Relaxed structures from a DFT study of interstitial C at the 90° Shockley partial in Si (Fd-3m)

They can include metastable forms and reference structures, such as a clean host or a free molecule. Learned potentials proposed many of the starting structures, and made any amorphous part.

The defect in the dipole's cell (CSi576), relaxed in r2SCAN:
577
Lattice="18.8602 -18.9094 0.0129 21.0645 18.9094 -0.0214 0 0 15.3992" pbc="T T T"
Si 19.663 -16.151 0.018
Si 21.846 -15.346 0.018
Si 21.746 -12.988 0.012
Si 17.294 -12.207 0.007
Si 23.929 -12.155 0.012
Si 17.263 -9.845 0.007
Si 23.905 -9.812 0.009
Si 19.488 -9.055 0.009
Si 19.519 -6.696 0.011
Si 26.136 -6.685 0.004
Si 8.26 -5.891 0.005
Si 15.063 -5.915 0.002
Si 21.746 -5.903 0.01
Si 28.348 -5.913 0.026
Si 34.844 -3.665 0.008
Si 28.407 -3.564 0.035
Si 15.164 -3.545 0.003
Si 21.847 -3.546 0.013
Si 3.689 -2.756 0.019
Si 17.436 -2.766 0.006
Si 24.08 -2.753 0.008
Si 17.729 -0.415 0.015
Si 1.1 0.395 0.031
Si 19.966 0.392 -0.001
Si 20.23 2.743 0.011
Si 26.814 2.703 0.029
Si 34.132 2.68 0.026
Si 7.345 2.791 0.001
Si 13.738 2.893 0.018
Si 22.47 3.547 0.016
Si 36.309 3.538 0.018
Si 15.944 3.605 0.01
Si 29.3 5.847 0.015
Si 16.007 5.941 0.013
Si 22.592 5.905 0.007
Si 18.217 6.708 0.006
Si 24.832 6.689 0.012
Si 11.643 9.069 -0.006
Si 18.245 9.053 0.009
Si 24.878 9.054 0.004
Si 13.848 9.831 0.028
Si 20.452 9.847 0.001
Si 27.113 9.839 0.014
Si 20.426 12.201 -0.001
Si 27.099 12.211 -0.001
Si 16.036 12.919 0
Si 22.633 12.995 -0.005
Si 22.547 15.353 -0.007
Si 18.134 16.119 -0.005
Si 3.363 -0.397 0.08
Si 7.637 0.427 0.069
Si 13.831 12.164 0.063
Si 30.625 -2.83 0.161
Si 29.05 3.454 0.178
Si 13.347 0.61 0.264
Si 31.193 -0.589 0.667
Si 11.135 0.615 1.255
Si 33.379 -0.621 1.681
Si 11.721 -3.438 1.801
Si 10.577 2.867 1.758
Si 18.428 -12.99 1.933
Si 25.029 -12.954 1.922
Si 13.894 -12.274 1.923
Si 20.635 -12.196 1.934
Si 13.889 -9.881 1.92
Si 20.601 -9.841 1.931
Si 27.189 -9.811 1.909
Si 9.428 -9.068 1.928
Si 16.13 -9.075 1.933
Si 29.406 -9.085 1.929
Si 22.809 -9.038 1.935
Si 29.405 -6.764 1.937
Si 9.436 -6.657 1.92
Si 16.164 -6.698 1.938
Si 22.838 -6.689 1.934
Si 18.411 -5.915 1.937
Si 25.053 -5.903 1.929
Si 11.687 -5.841 1.862
Si 18.513 -3.551 1.942
Si 25.145 -3.552 1.932
Si 4.84 -3.532 1.948
Si 33.767 -2.911 1.938
Si 20.763 -2.757 1.935
Si 14.056 -2.711 1.907
Si 21.028 -0.406 1.923
Si 27.613 -0.422 1.893
Si 23.292 0.388 1.881
Si 37.748 0.395 1.928
Si 4.089 2.763 1.933
Si 16.951 2.752 1.94
Si 32.735 3.364 1.879
Si 19.173 3.543 1.94
Si 6.237 3.612 1.905
Si 12.708 3.731 1.922
Si 32.715 5.775 1.903
Si 19.283 5.898 1.933
Si 25.947 5.876 1.931
Si 12.729 6.04 1.933
Si 14.942 6.742 1.937
Si 21.504 6.699 1.933
Si 8.345 6.775 1.863
Si 28.252 9.034 1.934
Si 21.547 9.058 1.93
Si 17.152 9.839 1.936
Si 23.77 9.851 1.928
Si 17.126 12.178 1.939
Si 23.755 12.214 1.924
Si 19.315 12.983 1.926
Si 25.978 13.013 1.925
Si 19.229 15.332 1.923
Si 21.412 16.14 1.919
Si 21.111 18.498 1.933
Si 16.375 -16.155 1.956
Si 18.562 -15.344 1.952
Si 31.598 -6.002 2.026
Si 27.363 -2.778 1.961
Si 7.065 -2.708 1.954
Si 14.526 -0.38 2.01
Si 4.494 0.416 1.999
Si 16.741 0.396 1.964
Si 30.362 2.636 2.002
Si 23.535 2.74 1.952
Si 25.794 3.505 1.978
Si 28.213 6.637 1.968
Si 14.949 9.07 1.95
Si 31.585 -3.677 2.096
Si 6.804 -0.34 2.105
Si 29.822 0.327 2.314
Si 11.234 -0.348 3.46
Si 10.663 -2.658 3.749
Si 34.275 0.329 3.688
Si 9.474 3.688 3.694
Si 15.065 -13.022 3.847
Si 26.092 -9.061 3.842
Si 12.775 -9.046 3.838
Si 12.792 -6.645 3.819
Si 8.317 -3.398 3.849
Si 24.291 -0.404 3.831
Si 36.587 -0.421 3.79
Si 26.51 0.371 3.785
Si 33.979 2.694 3.802
Si 13.675 2.78 3.828
Si 36.213 3.522 3.823
Si 9.45 6.013 3.765
Si 31.604 6.618 3.839
Si 24.898 9.067 3.847
Si 27.146 12.255 3.842
Si 22.621 12.988 3.846
Si 22.53 15.343 3.843
Si 18.12 16.141 3.841
Si 19.674 -16.145 3.874
Si 21.854 -15.339 3.873
Si 21.741 -12.989 3.86
Si 17.289 -12.221 3.855
Si 23.931 -12.189 3.857
Si 10.545 -9.886 3.852
Si 17.263 -9.856 3.854
Si 23.894 -9.845 3.856
Si 19.488 -9.064 3.856
Si 19.522 -6.704 3.857
Si 26.097 -6.733 3.854
Si 28.312 -6.028 3.859
Si 15.053 -5.88 3.861
Si 21.746 -5.905 3.858
Si 8.326 -5.815 3.856
Si 28.337 -3.72 3.871
Si 21.85 -3.551 3.855
Si 34.83 -3.619 3.89
Si 15.125 -3.502 3.869
Si 3.664 -2.761 3.862
Si 24.077 -2.758 3.853
Si 17.418 -2.75 3.869
Si 3.353 -0.402 3.871
Si 17.712 -0.4 3.927
Si 1.126 0.406 3.85
Si 13.428 0.42 3.901
Si 19.981 0.391 3.882
Si 20.233 2.744 3.871
Si 26.962 2.7 3.879
Si 7.305 2.895 3.854
Si 22.469 3.544 3.874
Si 15.887 3.553 3.859
Si 29.346 5.816 3.903
Si 15.981 5.906 3.862
Si 22.605 5.906 3.854
Si 18.196 6.685 3.856
Si 24.85 6.693 3.853
Si 11.64 6.78 3.854
Si 18.232 9.033 3.856
Si 11.637 9.101 3.862
Si 13.854 9.824 3.883
Si 20.438 9.839 3.853
Si 27.14 9.864 3.851
Si 13.842 12.147 3.917
Si 20.416 12.193 3.851
Si 16.025 12.951 3.869
Si 30.473 -2.859 4.032
Si 29.314 3.417 3.964
Si 7.714 0.604 4.12
Si 29.912 -0.607 4.539
Si 9.914 0.607 5.123
Si 27.697 -0.603 5.535
Si 10.446 2.853 5.627
Si 11.712 -3.444 5.736
Si 33.425 -0.431 5.721
Si 37.714 0.392 5.706
Si 8.359 6.756 5.715
Si 21.12 18.51 5.743
Si 16.303 -16.16 5.778
Si 18.515 -15.36 5.786
Si 18.417 -13.001 5.784
Si 25.028 -12.939 5.795
Si 13.941 -12.218 5.774
Si 20.626 -12.208 5.786
Si 20.59 -9.852 5.785
Si 13.915 -9.841 5.764
Si 27.197 -9.82 5.763
Si 9.429 -9.057 5.78
Si 16.151 -9.055 5.777
Si 22.798 -9.057 5.781
Si 29.401 -9.054 5.799
Si 9.436 -6.655 5.779
Si 16.181 -6.688 5.776
Si 22.82 -6.71 5.784
Si 29.4 -6.731 5.809
Si 18.426 -5.91 5.781
Si 25.031 -5.937 5.78
Si 11.683 -5.842 5.758
Si 18.532 -3.551 5.781
Si 25.094 -3.601 5.785
Si 4.827 -3.544 5.774
Si 27.304 -2.886 5.778
Si 20.783 -2.754 5.783
Si 33.713 -2.794 5.788
Si 7.039 -2.713 5.766
Si 14.017 -2.703 5.818
Si 21.061 -0.404 5.796
Si 4.338 0.409 5.819
Si 16.578 0.401 5.85
Si 23.3 0.402 5.781
Si 16.927 2.746 5.79
Si 4.105 2.774 5.779
Si 23.583 2.753 5.786
Si 19.153 3.536 5.784
Si 25.86 3.53 5.787
Si 32.86 3.498 5.771
Si 6.254 3.636 5.799
Si 12.654 3.587 5.756
Si 12.697 5.933 5.765
Si 19.277 5.894 5.779
Si 25.959 5.896 5.777
Si 32.782 5.871 5.763
Si 14.908 6.7 5.788
Si 21.501 6.693 5.774
Si 28.218 6.664 5.796
Si 14.932 9.04 5.804
Si 21.545 9.052 5.773
Si 28.253 9.051 5.777
Si 17.141 9.813 5.78
Si 23.768 9.843 5.769
Si 17.124 12.153 5.777
Si 23.751 12.205 5.765
Si 19.308 12.987 5.773
Si 25.97 13.006 5.759
Si 19.225 15.343 5.768
Si 21.412 16.147 5.767
Si 31.603 -5.988 5.852
Si 31.582 -3.663 5.91
Si 6.542 -0.377 5.88
Si 14.258 -0.34 5.949
Si 30.629 2.681 5.885
Si 31.238 0.376 6.188
Si 9.822 -0.376 7.307
Si 10.415 -2.686 7.594
Si 26.781 0.339 7.556
Si 34.531 0.366 7.607
Si 9.47 3.68 7.588
Si 9.441 6.003 7.643
Si 19.672 -16.149 7.7
Si 21.853 -15.344 7.708
Si 15.074 -13.005 7.707
Si 21.746 -12.987 7.71
Si 17.296 -12.207 7.711
Si 23.929 -12.155 7.711
Si 10.549 -9.873 7.708
Si 17.264 -9.842 7.709
Si 23.904 -9.813 7.709
Si 12.786 -9.062 7.692
Si 19.49 -9.054 7.71
Si 26.11 -9.028 7.689
Si 12.815 -6.676 7.671
Si 19.522 -6.693 7.712
Si 26.133 -6.687 7.706
Si 8.263 -5.888 7.704
Si 15.071 -5.904 7.703
Si 21.75 -5.9 7.711
Si 28.345 -5.916 7.73
Si 28.393 -3.569 7.742
Si 34.817 -3.638 7.686
Si 8.193 -3.514 7.695
Si 15.168 -3.537 7.704
Si 21.856 -3.541 7.713
Si 3.691 -2.755 7.715
Si 17.441 -2.762 7.706
Si 24.092 -2.748 7.708
Si 17.733 -0.412 7.715
Si 24.455 -0.406 7.65
Si 36.742 -0.414 7.662
Si 1.107 0.397 7.723
Si 19.971 0.393 7.699
Si 20.232 2.744 7.703
Si 27.015 2.701 7.674
Si 34.015 2.699 7.708
Si 7.349 2.792 7.701
Si 13.732 2.894 7.72
Si 22.473 3.547 7.696
Si 36.234 3.539 7.699
Si 15.937 3.605 7.712
Si 29.355 5.837 7.707
Si 16.004 5.941 7.712
Si 22.596 5.906 7.698
Si 31.61 6.635 7.69
Si 11.643 6.748 7.686
Si 18.214 6.708 7.704
Si 24.837 6.691 7.693
Si 11.641 9.072 7.696
Si 18.244 9.052 7.705
Si 24.881 9.057 7.694
Si 13.846 9.834 7.73
Si 20.449 9.85 7.698
Si 27.111 9.857 7.686
Si 20.426 12.204 7.694
Si 27.099 12.224 7.686
Si 16.025 12.938 7.691
Si 22.633 12.998 7.691
Si 22.549 15.355 7.688
Si 18.113 16.13 7.69
Si 3.368 -0.396 7.776
Si 7.64 0.428 7.769
Si 29.333 3.437 7.754
Si 13.827 12.168 7.765
Si 30.606 -2.83 7.875
Si 13.345 0.61 7.965
Si 31.149 -0.583 8.392
Si 11.134 0.615 8.957
Si 33.366 -0.617 9.37
Si 11.723 -3.432 9.504
Si 10.576 2.867 9.461
Si 16.389 -16.154 9.606
Si 18.572 -15.343 9.621
Si 18.433 -12.989 9.632
Si 25.029 -12.954 9.622
Si 13.901 -12.267 9.633
Si 20.638 -12.194 9.634
Si 13.894 -9.874 9.625
Si 20.603 -9.839 9.632
Si 27.189 -9.81 9.61
Si 16.134 -9.07 9.636
Si 29.405 -9.081 9.632
Si 9.43 -9.05 9.635
Si 22.811 -9.036 9.636
Si 29.403 -6.759 9.643
Si 16.167 -6.694 9.64
Si 22.84 -6.685 9.636
Si 9.438 -6.645 9.626
Si 18.414 -5.912 9.638
Si 25.056 -5.898 9.632
Si 11.689 -5.833 9.566
Si 4.841 -3.531 9.644
Si 18.518 -3.548 9.642
Si 25.15 -3.545 9.637
Si 33.76 -2.908 9.632
Si 20.769 -2.754 9.634
Si 14.058 -2.708 9.608
Si 21.042 -0.403 9.619
Si 27.632 -0.409 9.604
Si 23.314 0.391 9.571
Si 37.747 0.395 9.603
Si 23.569 2.745 9.606
Si 4.089 2.762 9.628
Si 16.951 2.752 9.638
Si 32.753 3.379 9.643
Si 19.174 3.544 9.632
Si 25.841 3.515 9.579
Si 6.237 3.612 9.603
Si 12.706 3.731 9.625
Si 32.723 5.79 9.613
Si 19.284 5.898 9.629
Si 25.957 5.892 9.605
Si 12.729 6.039 9.633
Si 14.942 6.741 9.637
Si 21.505 6.7 9.624
Si 28.204 6.705 9.593
Si 8.345 6.776 9.563
Si 14.95 9.069 9.648
Si 21.548 9.058 9.624
Si 28.245 9.08 9.604
Si 17.152 9.84 9.628
Si 23.771 9.852 9.619
Si 17.126 12.179 9.622
Si 23.756 12.215 9.619
Si 19.316 12.983 9.62
Si 25.979 13.013 9.619
Si 19.229 15.332 9.609
Si 21.413 16.14 9.611
Si 21.111 18.498 9.617
Si 31.595 -5.996 9.73
Si 27.367 -2.767 9.671
Si 7.066 -2.708 9.653
Si 14.526 -0.379 9.71
Si 4.495 0.415 9.697
Si 16.741 0.397 9.662
Si 31.578 -3.669 9.808
Si 6.805 -0.34 9.804
Si 30.38 2.672 9.762
Si 29.826 0.365 10.073
Si 11.233 -0.347 11.162
Si 34.319 0.303 11.371
Si 9.469 3.687 11.395
Si 15.076 -13.03 11.547
Si 12.771 -9.053 11.543
Si 26.096 -9.054 11.543
Si 12.791 -6.649 11.523
Si 10.662 -2.655 11.451
Si 24.301 -0.395 11.534
Si 36.615 -0.434 11.472
Si 1.123 0.403 11.541
Si 26.523 0.386 11.491
Si 26.858 2.741 11.549
Si 34.127 2.67 11.459
Si 13.678 2.78 11.529
Si 22.487 3.544 11.54
Si 36.309 3.523 11.492
Si 29.109 3.621 11.516
Si 22.606 5.907 11.544
Si 9.45 6.012 11.465
Si 29.284 5.967 11.548
Si 31.595 6.604 11.548
Si 24.849 6.697 11.533
Si 24.897 9.07 11.539
Si 27.136 9.872 11.543
Si 20.417 12.191 11.546
Si 27.143 12.26 11.541
Si 22.623 12.986 11.543
Si 22.53 15.341 11.538
Si 18.136 16.13 11.535
Si 19.672 -16.147 11.559
Si 21.852 -15.339 11.565
Si 21.743 -12.988 11.559
Si 17.295 -12.218 11.557
Si 23.933 -12.186 11.557
Si 10.543 -9.895 11.56
Si 17.266 -9.856 11.556
Si 23.898 -9.841 11.556
Si 19.49 -9.061 11.557
Si 19.523 -6.702 11.558
Si 26.104 -6.723 11.556
Si 28.318 -6.007 11.565
Si 15.051 -5.883 11.562
Si 21.748 -5.902 11.559
Si 8.324 -5.811 11.559
Si 28.352 -3.693 11.582
Si 34.85 -3.641 11.567
Si 15.126 -3.504 11.57
Si 21.852 -3.547 11.557
Si 8.316 -3.394 11.551
Si 3.665 -2.765 11.561
Si 17.417 -2.75 11.568
Si 24.079 -2.75 11.555
Si 3.351 -0.405 11.566
Si 17.715 -0.4 11.623
Si 13.428 0.421 11.601
Si 19.984 0.391 11.575
Si 20.245 2.745 11.554
Si 7.299 2.894 11.556
Si 15.891 3.553 11.559
Si 15.984 5.906 11.561
Si 18.199 6.686 11.553
Si 11.64 6.779 11.554
Si 18.234 9.034 11.551
Si 11.638 9.099 11.562
Si 13.855 9.821 11.581
Si 20.441 9.837 11.55
Si 13.845 12.144 11.614
Si 16.033 12.935 11.557
Si 30.485 -2.818 11.748
Si 7.711 0.604 11.821
Si 29.986 -0.539 12.307
Si 9.912 0.607 12.824
Si 27.728 -0.551 13.257
Si 10.445 2.852 13.327
Si 11.711 -3.446 13.436
Si 33.568 -0.536 13.42
Si 37.727 0.383 13.403
Si 33.011 3.265 13.433
Si 8.358 6.755 13.415
Si 21.128 18.507 13.44
Si 16.342 -16.166 13.476
Si 18.539 -15.36 13.486
Si 18.423 -13.001 13.484
Si 25.027 -12.94 13.495
Si 13.89 -12.298 13.468
Si 20.63 -12.205 13.486
Si 13.89 -9.899 13.462
Si 20.595 -9.849 13.484
Si 27.197 -9.82 13.462
Si 9.423 -9.062 13.482
Si 16.13 -9.085 13.477
Si 22.802 -9.051 13.48
Si 29.401 -9.055 13.497
Si 9.433 -6.658 13.481
Si 16.168 -6.71 13.475
Si 22.826 -6.703 13.484
Si 29.404 -6.731 13.507
Si 31.608 -5.991 13.547
Si 18.415 -5.921 13.481
Si 25.038 -5.923 13.48
Si 11.68 -5.845 13.459
Si 18.524 -3.56 13.48
Si 25.106 -3.583 13.486
Si 4.824 -3.549 13.478
Si 33.764 -2.869 13.491
Si 20.775 -2.758 13.482
Si 27.317 -2.848 13.483
Si 7.034 -2.712 13.468
Si 14.016 -2.704 13.517
Si 21.051 -0.407 13.493
Si 4.33 0.408 13.519
Si 16.581 0.402 13.547
Si 23.288 0.401 13.477
Si 16.939 2.746 13.486
Si 4.092 2.773 13.48
Si 23.542 2.755 13.482
Si 30.006 2.951 13.548
Si 19.17 3.536 13.478
Si 6.245 3.634 13.5
Si 12.655 3.586 13.456
Si 25.794 3.554 13.483
Si 32.726 5.699 13.454
Si 12.699 5.932 13.464
Si 19.282 5.895 13.478
Si 25.929 5.914 13.477
Si 14.91 6.698 13.487
Si 21.507 6.69 13.473
Si 28.18 6.694 13.498
Si 14.934 9.038 13.502
Si 21.547 9.049 13.473
Si 28.238 9.071 13.483
Si 17.145 9.81 13.478
Si 23.771 9.838 13.47
Si 17.129 12.149 13.475
Si 23.75 12.202 13.466
Si 19.314 12.979 13.472
Si 25.971 12.997 13.466
Si 19.235 15.334 13.466
Si 21.419 16.143 13.465
Si 31.601 -3.666 13.604
Si 6.536 -0.376 13.58
Si 14.26 -0.341 13.647
C 31.561 2.174 13.584
Si 31.483 0.382 13.889
Si 9.819 -0.377 15.007
Si 10.412 -2.687 15.293
Si 26.733 0.339 15.266
Si 34.587 0.337 15.327
Si 9.467 3.679 15.286
Si 9.441 6.003 15.342
Si 15.076 -13.016 15.402
Si 10.536 -9.916 15.397
Si 12.772 -9.089 15.385
Si 26.111 -9.027 15.387
Si 12.808 -6.695 15.367
Si 8.19 -3.516 15.395
Si 24.424 -0.411 15.355
Si 36.784 -0.428 15.376
Si 31.587 6.571 15.371
Si 11.644 6.746 15.384
